Relaxed structures from a DFT study of the gas-phase ligand exchange VOCl3 + AlH3 → VH(O)Cl2 + AlH2Cl

They can include metastable forms and fragments. Learned potentials proposed many of the starting structures.

A free molecule (3 Cl, 1 O and 1 V atoms, singlet), relaxed in ωB97X-D3(BJ):
5
pbc="F F F"
V -0.027 -0.081 -0.036
Cl -0.15 -0.195 2.083
Cl 1.976 0.262 -0.656
Cl -1.315 1.437 -0.777
O -0.485 -1.423 -0.614

A free molecule (2 Cl, 1 H, 1 O and 1 V atoms, singlet), relaxed in ωB97X-D3(BJ):
5
pbc="F F F"
V 0.005 0.08 0.04
Cl -0.598 -1.039 1.745
Cl 2.008 -0.007 -0.672
H -0.854 -0.54 -1.152
O -0.561 1.506 0.039

The products' complex (1 Al, 3 Cl, 3 H, 1 O and 1 V atoms, singlet), relaxed in ωB97X-D3(BJ):
9
pbc="F F F"
V 0.903 -0.4 0.536
Cl 2.15 -1.289 -0.973
Cl 1.616 -0.877 2.518
Cl -2.811 1.077 0.048
O 0.447 1.168 0.341
Al -0.926 0.932 -0.83
H -0.636 1.263 -2.327
H -0.359 -0.821 -0.458
H -0.384 -1.053 1.144

The reactants' complex (1 Al, 3 Cl, 3 H, 1 O and 1 V atoms, singlet), relaxed in ωB97X-D3(BJ):
9
pbc="F F F"
V -0.138 1.011 -0.324
Cl -0.58 1.682 1.677
Cl 1.738 1.02 -1.386
Cl -1.014 2.7 -1.346
O -0.976 -0.324 -0.669
Al 0.005 -1.58 0.345
H 0.849 -0.048 0.649
H -0.786 -1.987 1.641
H 0.902 -2.474 -0.587
